Relaxed structures from a DFT study of Y in place of Hf paired with a vacancy of O at the 180° domain wall on (110) in polar orthorhombic (Pca21) Hf0.5Zr0.5O2

They can include metastable forms and reference structures, such as a clean host or a free molecule. Learned potentials proposed many of the starting structures, and made any amorphous part.

The defect with the wall at one place (Hf35O143YZr36, charge +1), relaxed in r2SCAN+rVV10:
215
Lattice="10.1258 0 0 5.0629 7.2776 0 0.0004 -2.2373 32.5797" pbc="T T T"
O 2.24 2.007 0.04
O 7.302 2.006 0.041
Zr 7.688 3.937 0.719
Zr 12.752 3.938 0.717
Zr 2.442 0.149 0.834
Zr 7.505 0.148 0.835
O 4.607 2.904 1.029
O 9.669 2.904 1.029
O 6.332 5.623 1.021
O 11.395 5.623 1.021
O 8.871 5.66 1.119
O 13.934 5.661 1.118
O 3.78 0.588 2.45
O 8.843 0.588 2.45
O 7.024 3.276 2.524
O 12.086 3.276 2.521
O 1.237 0.616 2.626
O 6.3 0.617 2.627
Hf 5.063 6.102 2.74
Hf 10.126 6.102 2.739
Hf 5.093 2.323 2.896
Hf 10.155 2.323 2.895
O 4.466 4.264 3.403
O 9.53 4.264 3.405
O 12.02 5.767 3.748
O 6.955 5.767 3.752
Zr 2.553 0.474 4.31
Zr 7.616 0.473 4.31
Zr 7.63 3.987 4.439
Zr 12.694 3.985 4.432
O 3.833 2.136 4.623
O 8.896 2.137 4.623
O 6.352 2.262 4.714
O 11.414 2.26 4.71
O 9.469 6.674 4.65
O 14.532 6.673 4.652
O 1.877 -0.13 6.136
O 6.938 -0.127 6.133
O 3.837 4.332 6.115
O 8.896 4.336 6.12
O 6.35 4.447 6.225
O 11.412 4.449 6.213
Hf 5.09 2.616 6.361
Hf 10.151 2.618 6.356
Hf 5.096 6.129 6.488
Hf 10.153 6.128 6.487
O 4.426 0.797 6.995
O 9.489 0.8 6.993
O 6.936 2.305 7.416
O 12.001 2.305 7.404
Zr 7.623 4.272 7.939
Zr 12.692 4.277 7.915
Zr 2.567 0.515 8.055
Zr 7.629 0.513 8.055
O 8.905 5.947 8.221
O 13.969 5.948 8.215
O 4.412 3.184 8.299
O 9.47 3.188 8.29
O 6.36 6.065 8.336
O 11.42 6.07 8.324
O 3.838 0.85 9.744
O 8.903 0.851 9.738
O 11.992 3.684 9.741
O 1.295 0.97 9.838
O 6.946 3.679 9.781
O 6.356 0.981 9.852
Hf 5.099 6.426 9.98
Hf 10.163 6.418 9.972
Hf 10.156 2.646 10.103
Hf 5.108 2.652 10.119
O 4.433 4.609 10.608
O 9.497 4.609 10.626
O 12.028 6.128 11.009
O 6.932 6.111 11.063
Zr 2.574 0.796 11.554
Zr 7.64 0.801 11.557
Zr 12.691 4.31 11.613
Zr 7.628 4.312 11.694
O 8.917 2.474 11.833
O 4.418 -0.286 11.916
O 9.506 -0.266 11.931
O 3.859 2.479 11.854
O 11.451 2.562 11.933
O 6.375 2.588 12.005
O 13.948 4.703 13.323
O 11.412 4.779 13.334
O 1.904 0.228 13.425
O 6.946 0.238 13.402
O 8.895 4.622 13.387
O 6.36 4.745 13.498
Hf 10.203 2.917 13.578
Hf 5.084 2.973 13.637
Hf 0.097 -0.813 13.741
Hf 5.108 -0.812 13.724
O 4.462 1.142 14.284
O 9.49 1.146 14.268
O 12.053 2.667 14.681
O 6.809 2.648 14.91
Zr 12.69 4.629 15
Zr 7.757 4.562 15.215
Zr 7.64 0.761 15.319
O 8.945 -0.998 15.432
Zr 2.599 0.823 15.351
O 3.896 -1.005 15.455
O 6.392 -0.992 15.509
O 4.251 3.61 15.528
O 9.714 3.567 15.471
O 1.378 -0.965 15.63
O 6.407 0.949 17.022
O 11.371 1.27 16.954
O 3.817 1.12 17.107
O 8.867 1.15 17.139
O 7.921 3.77 17.108
Hf 5.115 -0.664 17.237
Hf 10.171 -0.611 17.25
Y 5.3 2.849 17.238
Hf 9.998 2.879 17.388
O 11.031 4.713 17.585
O 5.727 4.902 17.901
O 8.321 -1.087 18.186
O 3.311 -1.014 18.282
Zr 2.544 1.079 18.8
Zr 7.592 0.992 18.854
O 3.768 2.982 19.012
Zr 7.531 4.568 19.007
Zr 12.58 4.583 19.105
O 5.832 -0.228 19.167
O 10.853 -0.026 19.151
O 11.379 2.729 19.156
O 8.895 2.864 19.188
O 6.365 2.626 19.267
O 8.303 0.406 20.629
O 3.269 0.498 20.593
O 6.262 4.889 20.636
O 11.333 4.871 20.666
O 8.831 4.998 20.782
O 13.897 5.009 20.782
Hf 5.035 3.147 20.853
Hf 10.106 3.135 20.913
Hf 5.038 -0.599 21.036
Hf 10.133 -0.603 21.011
O 5.714 1.326 21.513
O 10.796 1.333 21.508
O 3.183 2.848 21.869
O 8.272 2.825 21.915
Zr 7.572 4.799 22.489
Zr 12.653 4.809 22.517
Zr 7.588 1.047 22.602
Zr 2.534 1.064 22.594
O 1.263 -0.781 22.716
O 6.318 -0.791 22.731
O 8.873 -0.652 22.846
O 3.794 -0.645 22.837
O 5.734 3.7 22.778
O 10.815 3.713 22.818
O 6.336 1.386 24.258
O 11.401 1.388 24.256
O 8.313 4.225 24.274
O 13.382 4.216 24.281
O 3.816 1.524 24.354
O 8.879 1.517 24.368
Hf 5.071 -0.325 24.517
Hf 10.141 -0.32 24.513
Hf 5.093 3.182 24.648
Hf 10.147 3.182 24.66
O 5.777 5.142 25.095
O 10.834 5.145 25.115
O 3.237 -0.627 25.542
O 8.303 -0.634 25.544
Zr 2.56 1.331 26.101
Zr 7.62 1.327 26.105
Zr 7.626 4.849 26.219
Zr 12.689 4.848 26.227
O 5.763 0.259 26.433
O 10.831 0.257 26.433
O 6.353 3.015 26.355
O 11.415 3.014 26.361
O 3.837 3.124 26.465
O 8.895 3.127 26.47
O 3.262 0.737 27.921
O 8.326 0.735 27.922
O 6.354 5.195 27.868
O 11.418 5.197 27.873
O 8.905 5.327 27.954
O 13.968 5.326 27.955
Hf 5.09 3.48 28.14
Hf 10.152 3.481 28.143
Hf 5.108 -0.29 28.276
Hf 10.172 -0.29 28.275
O 5.756 1.68 28.779
O 10.816 1.68 28.782
O 8.266 3.183 29.129
O 13.328 3.183 29.127
Zr 7.637 5.135 29.689
Zr 12.701 5.136 29.691
Zr 2.606 1.364 29.841
Zr 7.67 1.363 29.842
O 1.351 -0.432 29.947
O 6.414 -0.432 29.948
O 5.682 4.142 30.048
O 10.745 4.142 30.049
O 3.901 -0.408 30.141
O 8.964 -0.409 30.142
O 3.877 1.801 31.46
O 8.94 1.801 31.462
O 8.124 4.499 31.539
O 13.187 4.498 31.54
O 6.386 1.849 31.561
O 11.449 1.849 31.561
Hf 5.236 0.043 31.74
Hf 10.3 0.044 31.74
Hf 5.039 3.524 31.871
Hf 10.101 3.523 31.871
O 0.341 -1.827 32.491
O 5.403 -1.827 32.492

The defect with the wall at one place (Hf35O143YZr36, charge +1), relaxed in r2SCAN+rVV10:
215
Lattice="10.1258 0 0 5.0629 7.2776 0 0.0004 -2.2373 32.5797" pbc="T T T"
O 2.268 2.01 0.037
O 7.33 2.01 0.038
Zr 7.717 3.937 0.72
Zr 12.78 3.937 0.719
Zr 7.528 0.15 0.834
Zr 2.466 0.15 0.832
O 4.632 2.902 1.026
O 9.694 2.901 1.026
O 6.357 5.623 1.019
O 11.42 5.623 1.019
O 8.897 5.661 1.113
O 13.96 5.661 1.113
O 3.799 0.582 2.45
O 8.862 0.582 2.45
O 7.041 3.269 2.52
O 12.103 3.268 2.518
O 1.257 0.607 2.627
O 6.32 0.608 2.628
Hf 5.082 6.093 2.74
Hf 10.145 6.093 2.74
Hf 5.11 2.314 2.894
Hf 10.171 2.313 2.894
O 4.479 4.254 3.4
O 9.543 4.254 3.401
O 12.033 5.755 3.749
O 6.968 5.755 3.752
Zr 2.566 0.46 4.313
Zr 7.629 0.46 4.314
Zr 7.643 3.974 4.438
Zr 12.704 3.972 4.433
O 3.846 2.124 4.62
O 8.908 2.125 4.622
O 9.479 6.657 4.649
O 6.365 2.249 4.712
O 11.426 2.247 4.709
O 14.543 6.658 4.65
O 1.88 -0.148 6.133
O 6.939 -0.146 6.132
O 3.842 4.314 6.116
O 8.904 4.314 6.121
O 6.356 4.427 6.225
O 11.419 4.429 6.216
Hf 5.095 2.595 6.359
Hf 10.156 2.595 6.359
Hf 5.099 6.108 6.488
Hf 10.158 6.106 6.488
O 4.426 0.775 6.992
O 9.487 0.777 6.992
O 6.932 2.28 7.42
O 12.002 2.28 7.404
Zr 7.626 4.247 7.94
Zr 12.691 4.249 7.921
Zr 2.566 0.491 8.055
Zr 7.626 0.488 8.058
O 8.905 5.922 8.22
O 13.967 5.924 8.211
O 4.405 3.155 8.292
O 9.467 3.155 8.295
O 6.359 6.045 8.334
O 11.419 6.041 8.326
O 3.833 0.817 9.746
O 8.89 0.82 9.743
O 11.978 3.64 9.746
O 1.286 0.942 9.844
O 6.935 3.662 9.775
O 6.349 0.944 9.857
Hf 5.088 6.39 9.977
Hf 10.153 6.387 9.976
Hf 5.103 2.622 10.111
Hf 10.139 2.608 10.118
O 4.408 4.574 10.593
O 9.484 4.572 10.622
O 12.008 6.086 11.015
O 6.912 6.077 11.072
Zr 2.559 0.763 11.555
Zr 7.625 0.757 11.575
Zr 12.664 4.268 11.611
Zr 7.63 4.28 11.695
O 3.846 2.439 11.842
O 8.901 2.439 11.845
O 4.391 -0.346 11.925
O 9.485 -0.296 11.915
O 11.423 2.531 11.976
O 6.373 2.551 11.967
O 13.956 4.67 13.284
O 6.912 0.137 13.416
O 1.874 0.229 13.423
O 8.89 4.582 13.399
O 11.404 4.723 13.37
O 6.345 4.73 13.503
Hf 5.097 2.891 13.606
Hf 10.147 2.9 13.63
Hf 5.063 -0.883 13.747
Hf 10.199 -0.817 13.728
O 9.448 1.108 14.245
O 4.416 1.074 14.257
O 6.876 2.566 14.738
O 11.927 2.679 14.852
Zr 12.771 4.61 14.962
Zr 7.624 4.538 15.233
Zr 7.582 0.738 15.328
O 8.927 -1.023 15.418
Zr 2.556 0.796 15.358
O 4.29 3.486 15.431
O 8.898 6.209 15.468
O 1.301 -0.923 15.617
O 9.464 3.452 15.59
O 11.424 6.173 15.601
O 3.773 0.994 17.029
O 8.857 1.053 17.029
O 6.374 1.062 17.093
O 11.385 1.295 17.116
O 7.054 3.963 17.09
Hf 5.078 -0.671 17.275
Hf 10.148 -0.64 17.282
Hf 9.957 2.778 17.434
Y 5.102 2.865 17.353
O 14.329 4.912 17.817
O 9.544 4.79 17.923
O 6.915 -1.062 18.299
O 1.855 -0.925 18.32
Zr 2.568 1.04 18.833
Zr 7.563 0.958 18.863
Zr 7.59 4.525 19.021
O 8.815 2.668 19.141
O 11.359 2.941 19.08
O 4.493 0.003 19.208
O 9.521 -0.012 19.208
O 3.751 2.749 19.196
Zr 12.742 4.579 19.2
O 6.33 2.74 19.349
O 6.327 4.97 20.633
O 7.122 0.348 20.713
O 2.047 0.458 20.689
O 8.883 4.994 20.723
O 11.388 4.961 20.718
O 13.965 5.01 20.79
Hf 4.995 3.174 20.923
Hf 10.03 3.218 20.912
Hf 10.247 -0.57 21.046
Hf 5.155 -0.599 21.05
O 9.858 1.341 21.634
O 4.801 1.324 21.673
O 7.986 2.925 21.801
O 13.009 2.937 21.806
Zr 7.578 4.842 22.5
Zr 2.706 1.075 22.608
Zr 7.77 1.062 22.61
Zr 12.633 4.853 22.554
O 3.87 -0.742 22.763
O 8.944 -0.727 22.775
O 5.622 3.804 22.791
O 10.646 3.794 22.79
O 1.34 -0.687 22.855
O 6.396 -0.692 22.884
O 6.442 1.493 24.218
O 11.502 1.495 24.216
O 8.264 4.184 24.283
O 13.34 4.173 24.297
O 3.918 1.521 24.384
O 8.979 1.516 24.38
Hf 5.151 -0.274 24.52
Hf 10.222 -0.275 24.517
Hf 5.145 3.217 24.674
Hf 10.192 3.218 24.676
O 5.768 5.165 25.148
O 10.836 5.161 25.143
O 3.262 -0.61 25.501
O 8.33 -0.615 25.503
Zr 2.614 1.367 26.095
Zr 7.678 1.361 26.094
Zr 7.667 4.878 26.216
Zr 12.732 4.876 26.228
O 5.82 0.294 26.415
O 10.881 0.3 26.416
O 6.403 3.035 26.388
O 11.465 3.037 26.389
O 3.886 3.145 26.47
O 8.945 3.146 26.465
O 3.303 0.751 27.911
O 8.366 0.75 27.912
O 6.397 5.228 27.872
O 11.46 5.228 27.875
O 8.948 5.346 27.946
O 14.011 5.346 27.95
Hf 5.137 3.503 28.143
Hf 10.198 3.503 28.143
Hf 5.152 -0.269 28.271
Hf 10.216 -0.268 28.27
O 5.789 1.694 28.782
O 10.851 1.695 28.783
O 8.304 3.199 29.123
O 13.367 3.2 29.125
Zr 7.68 5.153 29.686
Zr 12.743 5.153 29.689
Zr 2.644 1.38 29.837
Zr 7.707 1.379 29.837
O 1.391 -0.416 29.944
O 6.454 -0.416 29.945
O 5.723 4.156 30.049
O 10.785 4.156 30.049
O 3.942 -0.395 30.13
O 9.005 -0.395 30.131
O 3.909 1.807 31.46
O 8.972 1.807 31.46
O 8.16 4.51 31.536
O 13.223 4.51 31.538
O 6.42 1.856 31.559
O 11.483 1.856 31.559
Hf 5.271 0.05 31.738
Hf 10.335 0.05 31.738
Hf 5.07 3.529 31.868
Hf 10.132 3.53 31.868
O 0.374 -1.822 32.489
O 5.436 -1.822 32.489
